Relaxed structures from a DFT study of Mg on Zn's site next to a vacancy of Zn in ZnO (P63mc)

They can include metastable forms, forms that only their symmetry keeps from distorting, and reference structures, such as a clean host or a free molecule. Many lattices were held, and may come from another functional. Learned potentials proposed many of the starting structures, and made any amorphous part.

A supercell with the defect (1 Mg, 70 O and 68 Zn atoms, charge -1, net moment 1 μB), relaxed in HSE06:
139
Lattice="0 11.2078 -5.2115 8.0885 -8.4059 -5.2115 -8.0885 -8.4059 -5.2115" pbc="T T T"
O -0.003 -9.336 -13.644
O -0.035 -3.722 -13.645
Zn 1.618 -4.671 -13.146
Zn -0.007 -7.469 -13.007
Zn -1.626 -4.663 -13.033
Zn -3.23 -1.878 -13.032
Zn -0.004 -1.873 -13.041
Zn 3.24 -1.873 -13.041
O -3.244 -7.474 -11.074
O 1.618 -4.667 -11.107
O -3.24 -1.873 -11.056
O -0.003 -1.864 -11.052
O 3.239 -1.863 -11.052
O -1.623 0.932 -11.053
O 1.618 0.932 -11.053
O 4.859 0.932 -11.053
O -0.007 -13.06 -11.045
O -1.623 -10.265 -11.04
O 1.618 -10.268 -11.039
O -0.01 -7.468 -11.032
O 3.247 -7.469 -11.032
O -1.633 -4.671 -11.049
O -4.856 0.925 -11.034
Zn 0.03 -14.957 -10.483
Zn 1.618 -6.519 -10.451
Zn 0.005 -3.749 -10.46
Zn 3.232 -3.749 -10.46
Zn 1.618 -12.152 -10.43
Zn -1.617 -12.142 -10.432
Zn -0.001 -9.336 -10.421
Zn -1.644 -6.539 -10.413
Zn -3.254 -3.75 -10.407
Zn -4.848 -0.945 -10.406
Zn -1.623 -0.939 -10.43
Zn 1.618 -0.939 -10.434
Zn 4.859 -0.939 -10.43
Mg -6.47 1.854 -10.397
Zn -3.236 1.879 -10.415
Zn -0.003 1.874 -10.445
Zn 3.239 1.874 -10.444
Zn 6.473 1.88 -10.415
O -4.726 -6.477 -8.496
O 1.618 -6.527 -8.463
O -0.001 -3.737 -8.467
O 3.237 -3.736 -8.467
O -1.618 -0.928 -8.453
O 4.854 -0.928 -8.453
O 0.001 1.877 -8.471
O 3.235 1.877 -8.471
O -1.603 4.676 -8.458
O 1.618 4.687 -8.461
O 4.84 4.675 -8.458
O -1.627 -12.134 -8.445
O 1.618 -12.142 -8.443
O -3.219 -9.34 -8.448
O 0.008 -9.339 -8.44
O 3.228 -9.34 -8.44
O -1.592 -6.54 -8.441
O 4.827 -6.539 -8.441
O -6.471 -3.715 -8.442
O -3.235 -3.712 -8.438
O 6.47 -3.711 -8.438
O -4.85 -0.93 -8.433
O 1.618 -0.934 -8.45
O -6.47 1.818 -8.42
O -3.231 1.869 -8.441
O 6.468 1.869 -8.441
O -4.817 4.684 -8.434
Zn 1.618 0.948 -7.853
Zn -4.757 -10.294 -7.766
Zn -1.604 -10.27 -7.82
Zn 1.618 -10.282 -7.822
Zn 4.84 -10.27 -7.82
Zn 0.009 -7.465 -7.83
Zn 3.227 -7.465 -7.83
Zn -3.264 -7.45 -7.817
Zn -4.878 -4.718 -7.824
Zn -1.633 -4.672 -7.839
Zn 1.618 -4.663 -7.838
Zn 4.869 -4.672 -7.839
Zn -6.471 -1.869 -7.807
Zn -3.234 -1.866 -7.809
Zn -0.008 -1.875 -7.844
Zn 3.244 -1.874 -7.845
Zn 6.47 -1.865 -7.809
Zn -4.845 0.937 -7.795
Zn -1.608 0.941 -7.825
Zn 4.844 0.941 -7.825
Zn -3.226 3.743 -7.821
Zn 0.007 3.738 -7.825
Zn 3.229 3.738 -7.825
Zn -1.622 6.528 -7.82
Zn 1.618 6.539 -7.809
O 1.618 -4.656 -5.851
O 0.002 -1.86 -5.854
O 3.234 -1.86 -5.854
O -1.609 0.932 -5.863
O 1.618 0.945 -5.884
O 0.011 3.746 -5.864
O 3.225 3.746 -5.864
O -3.215 -7.475 -5.833
O 0.009 -7.467 -5.848
O 3.227 -7.466 -5.848
O 6.451 -7.475 -5.833
O -4.845 -4.654 -5.834
O -1.609 -4.66 -5.848
O 4.845 -4.66 -5.848
O -3.229 -1.86 -5.829
O -3.219 3.734 -5.837
O -1.612 6.533 -5.844
O 1.618 6.545 -5.836
O 0.004 9.331 -5.822
O -6.47 -7.513 -5.552
Zn -4.882 -6.55 -5.271
Zn 1.618 -0.89 -5.312
Zn -1.616 -6.532 -5.228
Zn 1.618 -6.527 -5.225
Zn 4.852 -6.532 -5.228
Zn -3.235 -3.736 -5.22
Zn -0.001 -3.727 -5.225
Zn 3.237 -3.727 -5.224
Zn -4.852 -0.931 -5.209
Zn -1.615 -0.915 -5.216
Zn 4.851 -0.915 -5.217
Zn -3.208 1.867 -5.201
Zn 0.02 1.872 -5.166
Zn 3.216 1.872 -5.166
Zn -1.598 4.656 -5.196
Zn 1.618 4.664 -5.201
Zn -0.005 7.462 -5.195
O 1.618 -1.191 -3.326
O -0.128 1.93 -3.285
O -3.225 -3.728 -3.234
O 0.003 -3.725 -3.237
O 3.233 -3.726 -3.237
O -1.634 -0.933 -3.236
Zn -0.096 -1.887 -2.554
Zn -1.589 0.957 -2.605
Zn 0.024 3.689 -2.613
